Relaxed surfaces of TaWB2 (P21/m)

Miller indices refer to the conventional cell with roughly a = 6.5 Å, b = 3.1 Å, c = 4.6 Å, beta = 110.3°. A slab's termination, or an adsorbate's site, needn't be the most stable one. Unless it was free, the lattice is the bulk crystal's, which may come from another functional.

A (210) slab (16 B, 8 Ta and 8 W atoms), relaxed in RPBE:
32
Lattice="4.6048 0 0 -2.2835 8.7603 0 0 0 22.3109" pbc="T T F"
B 1.744 0.586 7.489
B 0.565 5.051 7.52
Ta 1.722 2.941 7.679
B -1.7 8.009 7.778
B -0.51 3.627 7.928
W 0.563 7.362 7.861
W 4.029 1.23 8.145
Ta 2.868 5.651 8.102
B 0.532 2.699 9.661
B -0.595 7.046 9.727
Ta 1.768 0.657 9.855
W 0.603 5.044 9.888
Ta 2.861 3.325 10.234
W 1.756 7.695 10.288
B 4.122 1.297 10.422
B 2.965 5.693 10.443
B 0.52 0.42 11.889
B -0.606 4.784 11.868
W 0.603 2.782 12.023
Ta -0.502 7.152 12.077
W 1.756 5.432 12.423
Ta 2.875 1.059 12.456
B 2.954 3.431 12.584
B 1.828 7.778 12.65
W 0.614 0.487 14.166
Ta -0.508 4.825 14.209
W 1.796 3.114 14.45
B -1.736 6.85 14.383
B -0.546 2.468 14.533
Ta 0.637 7.535 14.632
B 2.898 1.131 14.822
B 1.794 5.426 14.791

A (210) slab with N added as an adsorbate (32 B, 1 N, 16 Ta and 16 W atoms), relaxed in RPBE with the first 32 atoms held:
65
Lattice="2.3213 8.7603 0 -9.2096 0 0 0 0 22.3109" pbc="T T F"
B -7.465 0.586 6.239
B -2.861 0.586 6.239
B -4.04 5.051 6.27
B 0.565 5.051 6.27
Ta -7.488 2.941 6.429
Ta -2.883 2.941 6.429
B -6.304 8.009 6.528
B -1.7 8.009 6.528
W -4.042 7.362 6.611
W 0.563 7.362 6.611
B -5.114 3.627 6.678
B -0.51 3.627 6.678
W -5.181 1.23 6.895
W -0.576 1.23 6.895
Ta -6.342 5.651 6.852
Ta -1.737 5.651 6.852
B -4.073 2.699 8.411
B 0.532 2.699 8.411
B -5.2 7.046 8.477
B -0.595 7.046 8.477
Ta -7.442 0.657 8.605
Ta -2.837 0.657 8.605
W -4.002 5.044 8.638
W 0.603 5.044 8.638
Ta -6.348 3.325 8.984
Ta -1.743 3.325 8.984
W -2.849 7.695 9.038
W 1.756 7.695 9.038
B -5.087 1.297 9.172
B -0.482 1.297 9.172
B -6.245 5.693 9.193
B -1.64 5.693 9.193
B -8.689 0.425 10.637
B -4.088 0.431 10.628
B -5.212 4.783 10.629
B -0.606 4.783 10.61
W -4.011 2.795 10.773
W 0.605 2.786 10.771
Ta -5.101 7.15 10.837
Ta -0.506 7.157 10.825
Ta -6.335 1.056 11.21
Ta -1.729 1.065 11.206
W -7.455 5.425 11.166
W -2.856 5.439 11.195
B -6.263 3.427 11.33
B -1.656 3.435 11.333
B -2.761 7.784 11.418
B 1.843 7.774 11.425
W -8.597 0.522 12.91
W -3.989 0.52 12.9
B -6.435 6.882 12.95
Ta -0.521 4.835 12.954
Ta -5.124 4.858 13.022
B -1.736 6.902 12.981
B -5.176 2.499 13.236
W -7.432 3.14 13.197
W -2.795 3.084 13.191
B -0.545 2.48 13.3
Ta -3.971 7.549 13.445
Ta 0.602 7.549 13.386
B -7.456 5.444 13.518
B -1.696 1.135 13.59
B -6.322 1.162 13.573
B -2.747 5.435 13.691
N -3.96 5.8 14.475

A (210) slab with N added as an adsorbate (32 B, 1 N, 16 Ta and 16 W atoms), relaxed in RPBE with the first 32 atoms held:
65
Lattice="2.3213 8.7603 0 -9.2096 0 0 0 0 22.3109" pbc="T T F"
B -7.465 0.586 6.239
B -2.861 0.586 6.239
B -4.04 5.051 6.27
B 0.565 5.051 6.27
Ta -7.488 2.941 6.429
Ta -2.883 2.941 6.429
B -6.304 8.009 6.528
B -1.7 8.009 6.528
W -4.042 7.362 6.611
W 0.563 7.362 6.611
B -5.114 3.627 6.678
B -0.51 3.627 6.678
W -5.181 1.23 6.895
W -0.576 1.23 6.895
Ta -6.342 5.651 6.852
Ta -1.737 5.651 6.852
B -4.073 2.699 8.411
B 0.532 2.699 8.411
B -5.2 7.046 8.477
B -0.595 7.046 8.477
Ta -7.442 0.657 8.605
Ta -2.837 0.657 8.605
W -4.002 5.044 8.638
W 0.603 5.044 8.638
Ta -6.348 3.325 8.984
Ta -1.743 3.325 8.984
W -2.849 7.695 9.038
W 1.756 7.695 9.038
B -5.087 1.297 9.172
B -0.482 1.297 9.172
B -6.245 5.693 9.193
B -1.64 5.693 9.193
B -8.683 0.429 10.632
B -5.217 4.783 10.628
B -0.617 4.786 10.617
B -4.082 0.41 10.651
W -3.998 2.775 10.772
W 0.6 2.788 10.757
Ta -0.502 7.147 10.839
Ta -5.105 7.151 10.838
Ta -6.331 1.038 11.201
Ta -1.728 1.052 11.193
W -7.453 5.429 11.172
W -2.857 5.435 11.176
B -6.271 3.413 11.315
B -1.646 3.433 11.328
B 1.818 7.78 11.372
B -2.775 7.76 11.45
W -8.596 0.545 12.926
W -3.973 0.478 12.939
Ta -5.121 4.773 12.973
Ta -0.517 4.839 12.96
B -1.753 6.881 13.13
B -0.579 2.484 13.197
W -7.414 3.049 13.182
W -2.819 3.121 13.188
B -5.136 2.439 13.255
Ta 0.785 7.493 13.386
B -6.237 1.121 13.544
B -1.766 1.154 13.524
B -2.78 5.442 13.538
Ta -4.084 7.492 13.45
B -7.457 5.262 13.619
B -6.259 6.456 13.965
N -6.257 7.817 14.284

A (21-1) slab with N added as an adsorbate (16 B, 1 N, 8 Ta and 8 W atoms), relaxed in RPBE with the first 16 atoms held:
33
Lattice="5.5761 0 0 0.1435 7.2417 0 0 0 22.3005" pbc="T T F"
B 1.055 2.058 6.222
B 3.968 5.668 6.288
Ta 2.903 0.586 6.486
B 4.897 2.027 6.529
W 0.171 4.223 6.564
B 2.124 5.657 6.582
Ta 2.996 3.475 6.816
W 0.274 7.101 6.9
B 4.786 3.486 8.449
B 2.105 7.104 8.473
Ta 1.126 2.073 8.608
W 3.966 5.688 8.635
W 3.894 1.301 9.012
Ta 1.174 4.918 8.987
B 3.092 3.524 9.166
B 0.347 7.145 9.162
B 0.162 1.258 10.619
B 2.984 4.862 10.617
Ta 4.912 3.495 10.815
W 2.201 7.085 10.802
W 2.116 2.71 11.149
Ta 4.959 6.343 11.173
B 3.991 1.333 11.379
B 1.287 4.934 11.366
W 0.281 1.302 12.866
B 3.915 2.607 12.981
Ta 3.095 4.831 12.983
B 1.293 6.333 12.962
W 0.315 4.203 13.272
Ta 3.114 0.483 13.381
B 2.098 2.663 13.477
B 5.329 6.54 13.728
N 4.429 5.601 14.357

A (21-1) slab with N added as an adsorbate (16 B, 1 N, 8 Ta and 8 W atoms), relaxed in RPBE with the first 16 atoms held:
33
Lattice="5.5761 0 0 0.1435 7.2417 0 0 0 22.3005" pbc="T T F"
B 1.055 2.058 6.222
B 3.968 5.668 6.288
Ta 2.903 0.586 6.486
B 4.897 2.027 6.529
W 0.171 4.223 6.564
B 2.124 5.657 6.582
Ta 2.996 3.475 6.816
W 0.274 7.101 6.9
B 4.786 3.486 8.449
B 2.105 7.104 8.473
Ta 1.126 2.073 8.608
W 3.966 5.688 8.635
W 3.894 1.301 9.012
Ta 1.174 4.918 8.987
B 3.092 3.524 9.166
B 0.347 7.145 9.162
B 0.147 1.246 10.614
B 3 4.881 10.621
Ta 4.936 3.474 10.823
W 2.186 7.109 10.79
W 2.145 2.728 11.169
Ta 4.949 6.33 11.174
B 3.968 1.299 11.322
B 1.314 4.946 11.392
W 0.207 1.233 12.892
Ta 3.165 4.952 12.956
B 4.03 2.753 13.105
B 1.188 6.283 13.059
Ta 3.015 0.619 13.341
W 0.407 4.121 13.292
B 5.041 6.308 13.535
B 2.392 2.927 13.706
N 1.458 2 14.306

A (21-1) slab (16 B, 8 Ta and 8 W atoms), relaxed in RPBE with the first 16 atoms held:
32
Lattice="5.5761 0 0 0.1435 7.2417 0 0 0 22.3005" pbc="T T F"
B 1.055 2.058 6.222
B 3.968 5.668 6.288
Ta 2.903 0.586 6.486
B 4.897 2.027 6.529
W 0.171 4.223 6.564
B 2.124 5.657 6.582
Ta 2.996 3.475 6.816
W 0.274 7.101 6.9
B 4.786 3.486 8.449
B 2.105 7.104 8.473
Ta 1.126 2.073 8.608
W 3.966 5.688 8.635
W 3.894 1.301 9.012
Ta 1.174 4.918 8.987
B 3.092 3.524 9.166
B 0.347 7.145 9.162
B 0.164 1.259 10.636
B 2.995 4.882 10.634
Ta 4.912 3.486 10.813
W 2.193 7.105 10.785
W 2.119 2.721 11.165
Ta 4.96 6.333 11.192
B 3.98 1.305 11.329
B 1.299 4.923 11.352
W 0.238 1.304 12.898
Ta 3.088 4.932 12.983
B 3.958 2.745 13.202
W 0.339 4.185 13.236
Ta 3.038 0.576 13.316
B 1.189 6.38 13.274
B 2.115 2.737 13.512
B 5.03 6.348 13.578
